Relaxed structures from a DFT study of atomic N adsorbed on Mo(111)

They can include metastable forms and reference structures, such as a clean host or a free molecule. Learned potentials proposed many of the starting structures, and made any amorphous part.

A slab (Mo84N), relaxed in rev-vdW-DF2 with the first 42 atoms held:
85
Lattice="11.7814 0 0 -5.8907 10.203 0 0 0 25" pbc="T T F"
Mo 9.257 0.486 6
Mo 1.683 1.943 6
Mo 5.891 3.401 6
Mo -1.683 4.859 6
Mo 2.525 6.316 6
Mo 6.732 7.774 6
Mo -0.841 9.231 6
Mo 6.732 0.972 6.909
Mo -0.841 2.429 6.909
Mo 3.366 3.887 6.909
Mo 7.574 5.344 6.909
Mo 0 6.802 6.909
Mo 4.208 8.26 6.909
Mo -3.366 9.717 6.909
Mo 0 0 7.818
Mo 4.208 1.458 7.818
Mo 8.415 2.915 7.818
Mo 0.842 4.373 7.818
Mo 5.049 5.83 7.818
Mo -2.525 7.288 7.818
Mo 1.683 8.745 7.818
Mo 9.257 0.486 8.727
Mo 1.683 1.943 8.727
Mo 5.891 3.401 8.727
Mo -1.683 4.859 8.727
Mo 2.525 6.316 8.727
Mo 6.732 7.774 8.727
Mo -0.841 9.231 8.727
Mo 6.732 0.972 9.636
Mo -0.841 2.429 9.636
Mo 3.366 3.887 9.636
Mo 7.574 5.344 9.636
Mo 0 6.802 9.636
Mo 4.208 8.26 9.636
Mo -3.366 9.717 9.636
Mo 0 0 10.545
Mo 4.208 1.458 10.545
Mo 8.415 2.915 10.545
Mo 0.842 4.373 10.545
Mo 5.049 5.83 10.545
Mo -2.525 7.288 10.545
Mo 1.683 8.745 10.545
Mo 9.258 0.487 11.473
Mo 1.679 1.939 11.462
Mo 5.904 3.397 11.466
Mo -1.688 4.858 11.467
Mo 2.534 6.32 11.454
Mo 6.727 7.78 11.473
Mo -0.851 9.233 11.462
Mo 6.728 0.961 12.397
Mo -0.838 2.431 12.376
Mo 3.375 3.878 12.39
Mo 7.57 5.334 12.412
Mo -0.011 6.798 12.387
Mo 4.209 8.258 12.397
Mo -3.381 9.709 12.411
Mo 11.754 0.009 13.313
Mo 4.204 1.453 13.285
Mo 8.427 2.891 13.31
Mo 0.866 4.402 13.263
Mo 5.059 5.823 13.29
Mo -2.55 7.294 13.298
Mo 1.663 8.727 13.276
Mo 9.218 0.45 14.328
Mo 1.708 1.906 14.263
Mo 5.906 3.391 14.297
Mo -1.731 4.88 14.278
Mo 2.528 6.31 14.259
Mo 6.722 7.783 14.318
Mo -0.877 9.22 14.281
Mo 6.67 0.94 15.019
Mo -0.7 2.598 14.983
Mo 3.376 3.871 15.004
Mo -0.02 6.802 15.004
Mo 4.192 8.197 15.019
Mo 7.559 5.314 15.054
Mo -3.406 9.708 15.059
Mo -2.543 7.292 15.75
Mo 1.64 8.7 15.733
Mo 11.589 0.042 15.801
Mo 4.202 1.464 15.753
Mo 8.473 2.735 15.803
Mo 0.903 4.44 15.751
Mo 5.053 5.815 15.754
N 9.973 1.324 16.097

A slab (Mo84N), relaxed in rev-vdW-DF2 with the first 42 atoms held:
85
Lattice="11.7814 0 0 -5.8907 10.203 0 0 0 25" pbc="T T F"
Mo 9.257 0.486 6
Mo 1.683 1.943 6
Mo 5.891 3.401 6
Mo -1.683 4.859 6
Mo 2.525 6.316 6
Mo 6.732 7.774 6
Mo -0.841 9.231 6
Mo 6.732 0.972 6.909
Mo -0.841 2.429 6.909
Mo 3.366 3.887 6.909
Mo 7.574 5.344 6.909
Mo 0 6.802 6.909
Mo 4.208 8.26 6.909
Mo -3.366 9.717 6.909
Mo 0 0 7.818
Mo 4.208 1.458 7.818
Mo 8.415 2.915 7.818
Mo 0.842 4.373 7.818
Mo 5.049 5.83 7.818
Mo -2.525 7.288 7.818
Mo 1.683 8.745 7.818
Mo 9.257 0.486 8.727
Mo 1.683 1.943 8.727
Mo 5.891 3.401 8.727
Mo -1.683 4.859 8.727
Mo 2.525 6.316 8.727
Mo 6.732 7.774 8.727
Mo -0.841 9.231 8.727
Mo 6.732 0.972 9.636
Mo -0.841 2.429 9.636
Mo 3.366 3.887 9.636
Mo 7.574 5.344 9.636
Mo 0 6.802 9.636
Mo 4.208 8.26 9.636
Mo -3.366 9.717 9.636
Mo 0 0 10.545
Mo 4.208 1.458 10.545
Mo 8.415 2.915 10.545
Mo 0.842 4.373 10.545
Mo 5.049 5.83 10.545
Mo -2.525 7.288 10.545
Mo 1.683 8.745 10.545
Mo 9.264 0.49 11.473
Mo 1.682 1.944 11.471
Mo 5.881 3.394 11.467
Mo -1.683 4.849 11.454
Mo 2.532 6.323 11.461
Mo 6.73 7.78 11.465
Mo -0.839 9.241 11.468
Mo 6.727 0.974 12.412
Mo -0.843 2.422 12.397
Mo 3.361 3.887 12.397
Mo 7.564 5.335 12.39
Mo 0.004 6.809 12.389
Mo 4.208 8.271 12.413
Mo -3.363 9.708 12.375
Mo 0.018 0.014 13.313
Mo 4.176 1.455 13.313
Mo 8.4 2.906 13.289
Mo 0.833 4.394 13.277
Mo 5.039 5.829 13.285
Mo -2.514 7.246 13.262
Mo 1.696 8.759 13.298
Mo 9.264 0.486 14.311
Mo 1.663 1.984 14.321
Mo 5.864 3.385 14.296
Mo -1.695 4.851 14.256
Mo 2.527 6.346 14.284
Mo 6.68 7.767 14.269
Mo -0.803 9.252 14.282
Mo 6.708 0.991 15.049
Mo -0.893 2.469 15.02
Mo 3.365 3.944 15.024
Mo 7.551 5.338 15.002
Mo 0.005 6.813 15.003
Mo -3.297 9.498 14.98
Mo 4.216 8.289 15.061
Mo 0.818 4.415 15.732
Mo 0.126 0.138 15.804
Mo 4.01 1.488 15.806
Mo 8.388 2.913 15.754
Mo 5.047 5.826 15.751
Mo -2.502 7.192 15.754
Mo 1.695 8.753 15.753
N 2.043 0.895 16.094
